Relaxed structures from a DFT study of an N vacancy near the interface of SiO2 on the polar faces of GaN

They can include metastable forms and reference structures, such as a clean host or a free molecule. Learned potentials proposed many of the starting structures, and made any amorphous part.

A reaction's end (Ga79H7N74O73Si33, charge +2), relaxed in HSE06:
266
Lattice="11.4786 0 0 -0.4415 11.4701 0 0.483 -0.349 25.1699" pbc="T T T"
N 8.474 7.215 0.528
N 2.322 8.861 0.452
N 4.612 11.131 0.617
N 9.4 4.196 0.722
N 3.245 5.747 0.728
N 0.138 6.492 0.736
N 5.429 8.03 0.702
N 6.266 4.895 0.763
N 10.727 9.575 0.843
N 1.906 0.47 0.868
N 10.332 1.202 0.922
N 7.216 1.94 0.917
N 1.031 3.48 0.864
N 7.737 10.369 0.871
N 4.132 2.735 0.984
Ga 4.092 9.366 1.214
Ga 3.738 0.896 1.348
Ga 8.031 5.444 1.267
Ga 1.903 7.077 1.26
Ga 10.272 7.746 1.252
Ga 7.216 8.562 1.327
Ga 1.048 10.099 1.316
Ga 6.773 0.128 1.387
Ga 8.996 2.443 1.441
Ga 2.785 4.01 1.435
Ga 11.143 4.75 1.363
Ga 5.018 6.22 1.37
Ga 0.582 1.715 1.502
Ga 5.901 3.201 1.532
Ga 9.474 10.904 1.496
N 4.117 9.33 3.229
N 3.702 0.901 3.343
N 11.169 4.731 3.333
N 8.083 5.505 3.274
N 5.013 6.27 3.322
N 1.925 7.059 3.255
N 10.274 7.786 3.258
N 7.214 8.546 3.294
N 1.046 10.08 3.289
N 6.775 0.133 3.361
N 0.604 1.689 3.432
N 8.975 2.446 3.405
N 2.79 3.991 3.378
N 9.44 10.858 3.429
N 5.895 3.203 3.454
Ga 3.244 5.784 3.934
Ga 0.15 6.531 3.881
Ga 8.53 7.27 3.928
Ga 5.437 8.063 3.912
Ga 2.375 8.828 3.918
Ga 10.767 9.555 3.931
Ga 1.935 0.388 3.952
Ga 10.312 1.18 4.02
Ga 7.216 1.91 4.009
Ga 4.108 2.69 3.988
Ga 1.025 3.484 3.99
Ga 9.398 4.246 3.955
Ga 6.338 5.009 3.972
Ga 7.66 10.327 3.96
Ga 4.568 11.089 3.951
N 1.922 0.391 5.922
N 1.028 3.469 5.938
N 9.399 4.241 5.926
N 6.333 5.01 5.941
N 3.268 5.775 5.893
N 0.166 6.524 5.871
N 8.537 7.279 5.923
N 5.457 8.06 5.907
N 2.383 8.836 5.895
N 10.776 9.57 5.898
N 7.666 10.327 5.936
N 4.576 11.094 5.933
N 10.315 1.167 5.986
N 7.207 1.92 5.962
N 4.11 2.702 5.951
Ga 3.682 0.902 6.524
Ga 8.972 2.448 6.539
Ga 5.886 3.219 6.537
Ga 2.79 4.008 6.524
Ga 11.175 4.739 6.502
Ga 1.945 7.045 6.479
Ga 10.322 7.799 6.483
Ga 7.214 8.558 6.544
Ga 1.047 10.087 6.543
Ga 9.442 10.824 6.536
Ga 6.785 0.131 6.555
Ga 0.623 1.678 6.551
Ga 8.084 5.499 6.56
Ga 5.017 6.285 6.56
Ga 4.142 9.317 6.562
N 1.973 7.048 8.418
N 6.802 0.13 8.528
N 3.677 0.909 8.488
N 0.639 1.677 8.542
N 8.96 2.44 8.495
N 5.879 3.232 8.505
N 2.769 4.032 8.475
N 11.16 4.723 8.464
N 5.039 6.291 8.549
N 10.332 7.804 8.46
N 1.045 10.091 8.535
N 9.458 10.808 8.508
N 8.074 5.497 8.586
N 7.246 8.549 8.564
N 4.167 9.314 8.565
Ga 10.306 1.154 9.023
Ga 4.077 2.731 9.032
Ga 0.213 6.516 8.962
Ga 8.592 7.279 9.001
Ga 7.187 1.94 9.109
Ga 1.029 3.498 9.112
Ga 9.415 4.202 9.119
Ga 2.36 8.797 9.114
Ga 4.576 11.142 9.093
Ga 1.953 0.384 9.168
Ga 6.286 4.985 9.215
Ga 3.261 5.788 9.157
Ga 5.504 8.039 9.219
Ga 10.781 9.554 9.182
Ga 7.703 10.338 9.18
N 0.279 6.505 10.832
N 10.318 1.139 10.941
N 3.985 2.758 10.925
H 8.883 7.271 10.933
N 7.143 1.972 11.079
N 0.952 3.502 11.144
N 9.403 4.154 11.104
N 3.286 5.793 11.087
N 2.363 8.811 11.073
N 7.744 10.389 11.13
N 4.539 11.18 11.076
N 10.797 9.468 11.215
N 1.951 0.4 11.273
N 6.205 4.945 11.26
N 5.492 8.093 11.284
Ga 4.089 9.385 11.445
Ga 0.557 1.671 11.47
Ga 11.142 4.868 11.589
Ga 6.775 0.211 11.706
Ga 3.746 1.049 11.716
Ga 8.977 2.313 11.661
Ga 5.69 3.086 11.708
Ga 10.491 7.621 11.658
Ga 9.535 10.852 11.746
Ga 2.762 4.036 11.765
Ga 1.946 7.007 11.769
Ga 7.954 5.066 11.877
Ga 1.086 10.038 11.921
Ga 4.928 6.296 12.007
Ga 6.89 9.035 12.211
O 10.586 6.172 13
O 4.917 1.995 13.184
O 6.102 10.696 13.248
H 2.771 3.946 13.291
H 1.679 6.903 13.273
O 10.639 -0.025 13.354
O 8.766 1.857 13.391
O 8.162 5.58 13.533
O 1.416 9.703 13.649
O 4.795 6.42 13.812
O 7.58 8.827 13.876
Si 9.613 5.688 14.239
Si 9.64 0.839 14.304
Si 6.998 10.201 14.572
Si 4.937 2.407 14.8
O 10.117 4.263 14.784
O 6.04 3.618 14.854
O 3.115 8.068 14.934
Si 2.298 9.465 14.966
O 3.412 10.657 14.994
O 8.156 11.249 14.964
Si 3.903 6.672 15.148
O 3.482 2.891 15.299
O 2.814 5.458 15.296
O 10.5 1.706 15.36
O 9.658 6.831 15.355
O 0.936 3.509 15.59
O 5.418 1.139 15.665
O 5.901 10.117 15.74
Si 10.84 3.222 15.829
Si 2.451 4.002 15.908
O 7.389 5.795 16.02
Si 4.604 11.062 16.015
Si 6.747 4.289 16.168
O 1.426 9.528 16.3
O 4.766 6.77 16.548
Si 8.498 6.922 16.481
O 7.851 3.244 16.683
O 8.13 8.495 16.677
O 10.42 9.862 16.882
O 5.578 4.423 17.273
O 10.295 3.385 17.356
O 2.543 4.083 17.491
Si 0.415 9.581 17.534
Si 8.956 9.62 17.534
O 4.138 10.857 17.529
O 8.014 10.916 17.71
Si 5.23 5.902 17.866
O 9.081 6.46 17.903
Si 8.797 3.174 18.01
O 0.465 8.16 18.32
O 0.842 10.792 18.536
O 6.568 6.373 18.693
O 8.589 1.783 18.781
Si 2.679 4.832 18.907
O 4.008 5.768 18.897
Si 7.97 0.305 19.009
O 9.319 9.17 19.043
Si 4.837 -0.166 19.07
O 8.336 4.322 19.061
Si 8.103 5.928 19.086
O 6.379 0.293 19.157
O 1.405 5.787 19.18
O 3.953 1.161 19.336
Si 0.951 7.283 19.597
O 2.83 3.632 19.951
O 4.004 10.034 20.017
Si 1.15 -0.165 20.078
O 2.245 8.015 20.228
O 1.601 1.37 20.323
Si 3.069 2.09 20.332
Si 9.382 10.086 20.388
O 8.113 11.08 20.354
O 8.572 6.568 20.48
O 10.656 11.064 20.511
O 11.199 7.126 20.658
Si 2.843 9.344 20.933
O 1.647 10.421 21.043
Si 9.737 7.342 21.305
O 9.416 8.921 21.491
O 3.908 2.209 21.706
O 5.359 0.074 22.337
O 3.237 8.91 22.453
Si 4.822 1.501 22.817
O 9.652 6.749 22.834
O 5.729 8.976 23.425
O 4.954 4.518 23.501
O 1.136 7.65 23.543
O 9.796 2.236 23.645
O 6.032 2.265 23.587
O 11.079 4.599 23.565
O 2.352 5.047 23.581
O 8.384 4.428 23.668
O 6.979 6.571 23.672
O 7.804 -0.24 23.838
O 1.138 1.183 23.76
O 4.279 6.938 23.83
Si 2.312 8.695 23.784
Ga 5.618 10.72 23.767
Ga 0.787 5.898 23.934
O 8.318 8.636 23.87
O 1.681 10.199 23.893
O 9.923 10.65 23.858
O 3.718 1.034 23.98
Ga 6.621 4.019 23.967
Si 8.533 7.05 23.956
Ga 10.87 0.894 24.107
Si 9.811 3.776 24.062
Si 3.8 5.401 24.096
Si 5.748 7.574 24.097
Si 2.333 0.277 24.276
Si 8.457 10.171 24.269
H 1.523 3.075 25.012
H 11.153 9.347 24.997
H 7.672 1.558 25.062
H 4.706 2.404 25.139

A reaction's end (Ga79H7N74O73Si33, charge +2), relaxed in HSE06:
266
Lattice="11.4786 0 0 -0.4415 11.4701 0 0.483 -0.349 25.1699" pbc="T T T"
N 2.307 8.885 0.445
N 8.464 7.243 0.522
N 4.603 11.153 0.604
N 9.388 4.222 0.713
N 3.232 5.773 0.721
N 0.125 6.516 0.73
N 5.419 8.055 0.693
N 6.255 4.921 0.751
N 10.718 9.602 0.835
N 1.898 0.496 0.86
N 10.322 1.227 0.913
N 7.205 1.965 0.901
N 1.021 3.508 0.855
N 7.729 10.389 0.854
N 4.121 2.763 0.97
Ga 10.262 7.774 1.246
Ga 4.08 9.391 1.205
Ga 3.731 0.923 1.337
Ga 8.02 5.47 1.259
Ga 1.89 7.1 1.254
Ga 7.205 8.587 1.321
Ga 1.037 10.127 1.314
Ga 6.765 0.153 1.372
Ga 8.985 2.469 1.428
Ga 2.774 4.037 1.43
Ga 11.131 4.775 1.357
Ga 5.006 6.245 1.362
Ga 0.573 1.744 1.491
Ga 5.89 3.226 1.52
Ga 9.463 10.929 1.486
N 1.913 7.091 3.246
N 4.104 9.363 3.219
N 6.764 0.167 3.345
N 3.694 0.936 3.33
N 11.16 4.765 3.325
N 8.072 5.54 3.265
N 5 6.303 3.312
N 10.262 7.82 3.25
N 7.202 8.579 3.285
N 1.035 10.113 3.284
N 0.596 1.724 3.419
N 8.963 2.48 3.39
N 5.885 3.236 3.44
N 2.782 4.024 3.372
N 9.429 10.891 3.418
Ga 1.927 0.425 3.94
Ga 9.389 4.279 3.943
Ga 3.23 5.82 3.93
Ga 0.138 6.566 3.875
Ga 8.519 7.305 3.92
Ga 5.423 8.096 3.903
Ga 2.364 8.858 3.912
Ga 10.754 9.589 3.925
Ga 7.646 10.363 3.949
Ga 4.557 11.124 3.942
Ga 10.302 1.217 4.003
Ga 7.205 1.944 3.997
Ga 4.101 2.724 3.98
Ga 1.016 3.518 3.984
Ga 6.324 5.043 3.962
N 1.916 0.434 5.905
N 7.197 1.964 5.949
N 4.107 2.743 5.941
N 1.021 3.51 5.93
N 9.393 4.282 5.912
N 6.318 5.051 5.928
N 3.252 5.82 5.888
N 0.151 6.568 5.864
N 8.524 7.321 5.917
N 5.44 8.099 5.894
N 2.37 8.869 5.887
N 10.761 9.61 5.895
N 7.649 10.371 5.921
N 4.564 11.135 5.923
N 10.305 1.212 5.963
Ga 6.772 0.178 6.548
Ga 3.673 0.948 6.519
Ga 0.612 1.716 6.536
Ga 8.963 2.49 6.526
Ga 5.882 3.262 6.537
Ga 2.786 4.048 6.514
Ga 11.168 4.784 6.497
Ga 8.072 5.535 6.54
Ga 1.924 7.082 6.488
Ga 10.309 7.838 6.479
Ga 7.194 8.603 6.525
Ga 1.041 10.131 6.523
Ga 9.424 10.876 6.515
Ga 5.002 6.325 6.556
Ga 4.127 9.359 6.554
N 1.94 7.087 8.435
N 6.788 0.187 8.52
N 3.673 0.967 8.482
N 0.629 1.714 8.521
N 8.953 2.491 8.476
N 5.886 3.285 8.507
N 2.776 4.076 8.46
N 11.162 4.775 8.453
N 5.023 6.338 8.544
N 10.309 7.854 8.478
N 7.216 8.602 8.545
N 1.045 10.144 8.503
N 9.433 10.877 8.479
N 8.066 5.533 8.556
N 4.146 9.363 8.553
Ga 10.292 1.216 9.021
Ga 4.086 2.787 9.034
Ga 0.192 6.553 9.012
Ga 8.545 7.321 8.961
Ga 7.193 1.992 9.119
Ga 1.035 3.536 9.08
Ga 9.421 4.245 9.111
Ga 2.34 8.843 9.111
Ga 10.772 9.646 9.127
Ga 4.564 11.191 9.084
Ga 1.951 0.431 9.156
Ga 6.283 5.043 9.218
Ga 3.244 5.832 9.161
Ga 5.474 8.088 9.213
Ga 7.686 10.392 9.159
N 10.302 1.228 10.942
N 4.043 2.841 10.93
N 0.163 6.581 10.915
N 7.163 2.019 11.097
N 0.991 3.529 11.071
N 9.407 4.226 11.072
N 3.244 5.853 11.091
N 2.333 8.856 11.06
N 10.761 9.557 11.118
N 7.727 10.444 11.104
N 4.528 11.231 11.062
N 1.959 0.444 11.265
N 6.293 5.072 11.276
Ga 10.176 7.72 11.318
N 5.457 8.149 11.272
Ga 0.567 1.719 11.424
Ga 4.056 9.442 11.444
Ga 11.176 4.845 11.601
Ga 8.133 5.519 11.648
Ga 6.759 0.256 11.696
Ga 3.762 1.124 11.7
Ga 8.971 2.426 11.703
Ga 5.762 3.192 11.708
Ga 9.521 10.928 11.698
Ga 2.764 4.081 11.754
Ga 1.868 7.07 11.795
Ga 1.042 10.065 11.905
Ga 4.906 6.346 11.983
Ga 6.904 9.057 12.155
O 4.955 2.022 13.171
O 6.089 10.718 13.226
O 10.637 -0.065 13.335
H 2.736 3.94 13.276
O 10.994 5.491 13.292
H 1.722 6.948 13.304
O 8.888 1.924 13.441
O 8.385 5.416 13.536
O 1.415 9.673 13.622
O 4.824 6.356 13.815
O 7.528 8.805 13.847
H 7.655 5.635 14.155
Si 9.676 0.805 14.314
Si 9.886 5.405 14.396
Si 6.973 10.196 14.537
Si 4.951 2.373 14.791
O 6.106 3.54 14.908
O 3.14 8.029 14.933
Si 2.293 9.416 14.937
O 8.138 11.235 14.929
O 3.403 10.612 14.969
Si 3.905 6.618 15.14
O 9.94 4.064 15.231
O 3.493 2.873 15.268
O 2.792 5.42 15.292
O 9.748 6.704 15.333
O 10.56 1.532 15.462
O 5.396 1.095 15.658
O 0.924 3.426 15.718
O 5.896 10.088 15.724
Si 2.456 3.957 15.914
O 7.448 5.683 15.914
Si 4.585 11.016 15.998
Si 10.866 3.01 16.05
Si 6.798 4.171 16.241
O 1.42 9.462 16.273
O 4.781 6.688 16.541
Si 8.581 6.801 16.459
O 8.193 8.362 16.665
O 7.882 3.154 16.826
O 10.42 9.806 16.886
O 5.623 4.367 17.315
O 2.652 4.041 17.486
Si 0.426 9.537 17.518
Si 8.963 9.526 17.532
O 4.096 10.805 17.505
O 10.35 3.09 17.596
O 8 10.807 17.727
Si 5.253 5.851 17.876
O 9.114 6.273 17.874
Si 8.809 3.033 18.166
O 0.477 8.13 18.334
O 0.861 10.763 18.498
O 6.62 6.313 18.665
O 8.518 1.655 18.92
Si 2.713 4.793 18.902
O 4.05 5.724 18.929
Si 4.785 -0.223 19.049
Si 7.926 0.161 19.046
O 9.321 9.059 19.037
O 1.429 5.745 19.114
Si 8.136 5.836 19.103
O 6.339 0.164 19.156
O 8.363 4.229 19.176
O 3.944 1.133 19.31
Si 0.967 7.222 19.587
O 2.797 3.591 19.948
Si 1.123 -0.212 20.043
O 3.927 10 20.007
O 2.257 7.93 20.247
O 1.605 1.306 20.325
Si 3.061 2.05 20.319
Si 9.387 10 20.368
O 8.054 10.903 20.378
O 10.604 11.055 20.41
O 8.6 6.538 20.466
O 11.226 7.016 20.652
Si 2.793 9.293 20.935
O 1.549 10.318 21.02
Si 9.776 7.28 21.306
O 9.519 8.868 21.488
O 3.908 2.193 21.683
O 5.353 0.075 22.328
O 3.212 8.91 22.458
Si 4.822 1.504 22.805
O 9.651 6.723 22.842
O 5.73 8.988 23.409
O 4.937 4.522 23.499
O 1.103 7.676 23.548
O 6.03 2.277 23.567
O 9.784 2.252 23.638
O 11.079 4.602 23.56
O 2.342 5.078 23.569
O 8.372 4.435 23.655
O 6.978 6.591 23.667
O 7.799 -0.224 23.823
O 1.133 1.211 23.752
O 4.281 6.95 23.82
Si 2.284 8.717 23.79
O 8.333 8.657 23.837
Ga 5.614 10.73 23.761
O 9.92 10.675 23.843
Ga 0.772 5.917 23.93
O 1.666 10.227 23.882
O 3.715 1.051 23.97
Ga 6.609 4.032 23.957
Si 8.531 7.071 23.95
Ga 10.866 0.917 24.1
Si 9.801 3.792 24.055
Si 3.79 5.419 24.09
Si 5.744 7.591 24.089
Si 2.325 0.303 24.27
Si 8.455 10.19 24.252
H 7.662 1.584 25.046
H 1.513 3.106 25.003
H 11.145 9.374 24.989
H 4.689 2.434 25.126

A reaction's end (Ga79H7N74O73Si33, charge +2), relaxed in r2SCAN:
266
Lattice="11.4786 0 0 -0.4415 11.4701 0 0.483 -0.349 25.1699" pbc="T T T"
N 2.306 8.88 0.44
N 8.464 7.236 0.523
N 4.602 11.149 0.598
N 9.387 4.217 0.712
N 3.231 5.77 0.724
N 0.123 6.513 0.725
N 5.418 8.049 0.689
N 6.256 4.919 0.753
N 10.717 9.598 0.832
N 7.729 10.387 0.846
N 1.895 0.495 0.857
N 10.322 1.222 0.911
N 7.204 1.962 0.899
N 1.02 3.506 0.854
N 4.12 2.763 0.973
Ga 10.26 7.769 1.247
Ga 4.08 9.385 1.204
Ga 3.731 0.92 1.331
Ga 8.021 5.466 1.266
Ga 1.887 7.097 1.256
Ga 7.204 8.584 1.32
Ga 1.037 10.124 1.313
Ga 6.765 0.148 1.37
Ga 8.984 2.465 1.431
Ga 2.772 4.035 1.436
Ga 11.129 4.772 1.359
Ga 5.006 6.241 1.367
Ga 0.572 1.742 1.493
Ga 5.891 3.225 1.524
Ga 9.461 10.924 1.487
N 1.911 7.085 3.25
N 4.105 9.356 3.221
N 6.764 0.162 3.345
N 3.695 0.932 3.328
N 11.157 4.761 3.329
N 8.072 5.534 3.27
N 5.001 6.297 3.321
N 10.263 7.815 3.251
N 7.202 8.574 3.285
N 1.036 10.109 3.285
N 0.595 1.722 3.422
N 8.962 2.478 3.394
N 5.886 3.233 3.446
N 2.78 4.021 3.38
N 9.428 10.886 3.421
Ga 1.929 0.421 3.939
Ga 3.23 5.817 3.939
Ga 0.136 6.562 3.884
Ga 8.519 7.301 3.926
Ga 5.426 8.091 3.912
Ga 2.364 8.851 3.916
Ga 10.754 9.583 3.929
Ga 4.557 11.118 3.943
Ga 10.3 1.212 4.006
Ga 7.204 1.938 4.002
Ga 4.101 2.72 3.984
Ga 1.013 3.516 3.991
Ga 9.387 4.277 3.956
Ga 6.328 5.039 3.976
Ga 7.645 10.354 3.954
N 1.918 0.43 5.907
N 4.107 2.738 5.948
N 1.018 3.508 5.941
N 9.389 4.282 5.93
N 6.325 5.047 5.946
N 3.252 5.816 5.903
N 0.15 6.562 5.874
N 8.527 7.316 5.914
N 5.447 8.091 5.907
N 2.373 8.859 5.895
N 10.763 9.606 5.898
N 7.647 10.36 5.927
N 4.564 11.127 5.926
N 10.303 1.209 5.968
N 7.196 1.955 5.955
Ga 3.676 0.94 6.524
Ga 0.612 1.709 6.537
Ga 8.96 2.487 6.533
Ga 5.883 3.257 6.545
Ga 2.786 4.042 6.522
Ga 11.165 4.782 6.512
Ga 1.919 7.076 6.504
Ga 10.302 7.832 6.496
Ga 1.045 10.125 6.523
Ga 9.422 10.87 6.514
Ga 6.772 0.167 6.554
Ga 8.077 5.548 6.576
Ga 5.005 6.319 6.568
Ga 7.207 8.587 6.554
Ga 4.131 9.35 6.56
N 6.787 0.174 8.529
N 3.677 0.958 8.49
N 0.629 1.707 8.524
N 8.947 2.484 8.487
N 5.884 3.275 8.518
N 2.775 4.068 8.473
N 11.159 4.769 8.482
N 1.934 7.078 8.463
N 10.319 7.853 8.472
N 1.061 10.143 8.506
N 9.43 10.873 8.477
N 8.073 5.544 8.591
N 5.022 6.325 8.566
N 7.227 8.586 8.56
N 4.149 9.351 8.563
Ga 10.291 1.207 9.019
Ga 4.085 2.777 9.045
Ga 0.179 6.554 9.031
Ga 7.186 1.977 9.126
Ga 1.034 3.523 9.085
Ga 9.408 4.238 9.12
Ga 8.56 7.328 9.142
Ga 2.348 8.84 9.121
Ga 10.781 9.651 9.108
Ga 4.565 11.177 9.098
Ga 1.954 0.428 9.162
Ga 6.293 5.031 9.224
Ga 3.244 5.823 9.174
Ga 5.485 8.081 9.223
Ga 7.686 10.375 9.167
N 10.306 1.204 10.94
N 4.017 2.819 10.942
N 0.113 6.585 10.97
N 7.152 2.003 11.106
N 0.985 3.518 11.086
N 9.416 4.175 11.102
N 3.227 5.847 11.112
N 2.337 8.847 11.085
N 10.783 9.576 11.102
N 7.727 10.433 11.118
N 4.527 11.215 11.079
Ga 10.085 7.773 11.198
N 1.956 0.434 11.278
N 6.247 5.019 11.301
N 5.464 8.126 11.291
Ga 0.561 1.702 11.448
Ga 4.069 9.426 11.483
Ga 11.164 4.828 11.573
Ga 6.762 0.237 11.723
Ga 3.752 1.098 11.725
Ga 8.97 2.36 11.708
Ga 5.729 3.145 11.735
Ga 9.525 10.908 11.7
Ga 2.759 4.065 11.77
Ga 8.041 5.266 11.807
Ga 1.859 7.078 11.765
Ga 1.031 10.067 11.913
Ga 4.903 6.335 12.006
Ga 6.928 9.023 12.168
O 4.94 1.995 13.183
O 10.659 -0.079 13.335
H 2.709 3.965 13.29
H 1.67 6.919 13.298
O 6.089 10.715 13.257
O 8.84 1.85 13.44
O 8.638 5.728 13.4
O 11.247 5.395 13.451
H 0.544 5.998 13.605
O 1.392 9.669 13.632
O 4.784 6.337 13.82
O 7.535 8.787 13.864
Si 9.68 0.769 14.322
Si 9.855 5.453 14.401
Si 6.979 10.174 14.559
Si 4.964 2.397 14.799
O 6.123 3.565 14.845
O 3.131 8.049 14.896
Si 2.302 9.448 14.935
O 3.417 10.643 14.943
O 8.169 11.189 14.959
O 9.887 4.019 15.088
Si 3.893 6.639 15.147
O 3.5 2.91 15.265
O 2.75 5.459 15.313
O 10.567 1.53 15.447
O 9.919 6.679 15.434
O 5.411 1.122 15.675
O 0.899 3.472 15.665
O 5.895 10.09 15.747
Si 2.44 3.973 15.912
O 7.547 5.697 15.942
Si 10.837 3.035 15.986
Si 4.591 11.038 15.998
Si 6.838 4.22 16.169
O 1.457 9.498 16.289
O 4.776 6.737 16.536
Si 8.653 6.817 16.467
O 8.252 8.387 16.617
O 7.863 3.138 16.772
O 10.453 9.861 16.888
O 5.636 4.407 17.233
O 10.329 3.16 17.53
O 2.616 4.022 17.489
Si 0.453 9.574 17.531
Si 8.989 9.552 17.513
O 4.072 10.824 17.498
O 8.005 10.822 17.706
Si 5.268 5.868 17.849
O 9.152 6.352 17.922
Si 8.79 3.056 18.114
O 0.488 8.159 18.335
O 0.896 10.791 18.52
O 6.62 6.341 18.655
O 8.537 1.675 18.884
Si 2.711 4.801 18.894
O 4.059 5.716 18.896
Si 4.782 -0.201 19.042
Si 7.932 0.183 19.022
O 9.331 9.076 19.023
O 6.341 0.191 19.126
O 8.34 4.253 19.122
O 1.435 5.767 19.106
Si 8.137 5.866 19.098
O 3.941 1.155 19.311
Si 0.972 7.242 19.588
O 2.799 3.613 19.959
O 3.933 10.02 20.005
Si 1.132 -0.193 20.067
Si 3.064 2.071 20.331
O 2.265 7.947 20.254
O 1.606 1.328 20.355
Si 9.385 10.013 20.361
O 8.055 10.924 20.36
O 10.61 11.064 20.418
O 8.588 6.531 20.489
O 11.226 7.034 20.648
Si 2.805 9.311 20.942
O 1.559 10.337 21.048
Si 9.774 7.287 21.309
O 9.502 8.877 21.484
O 3.923 2.211 21.69
O 5.347 0.066 22.315
O 3.228 8.92 22.465
Si 4.831 1.5 22.806
O 9.672 6.724 22.848
O 5.738 8.981 23.398
O 4.926 4.487 23.512
O 1.102 7.673 23.529
O 9.771 2.239 23.637
O 6.053 2.258 23.57
O 8.373 4.434 23.646
O 11.085 4.584 23.553
O 2.333 5.069 23.568
O 1.132 1.216 23.739
O 6.981 6.58 23.661
O 7.799 -0.229 23.802
O 4.286 6.933 23.807
O 8.338 8.649 23.833
Si 2.282 8.718 23.783
Ga 5.612 10.724 23.752
O 9.927 10.668 23.825
Ga 0.763 5.916 23.924
Si 8.536 7.061 23.949
O 1.653 10.224 23.879
O 3.717 1.047 23.969
Ga 6.612 4.024 23.961
Ga 10.866 0.912 24.097
Si 9.8 3.782 24.051
Si 3.785 5.406 24.091
Si 5.745 7.582 24.082
Si 8.458 10.186 24.238
Si 2.322 0.302 24.263
H 7.66 1.585 25.042
H 1.513 3.109 24.999
H 11.144 9.368 24.984
H 4.686 2.445 25.126
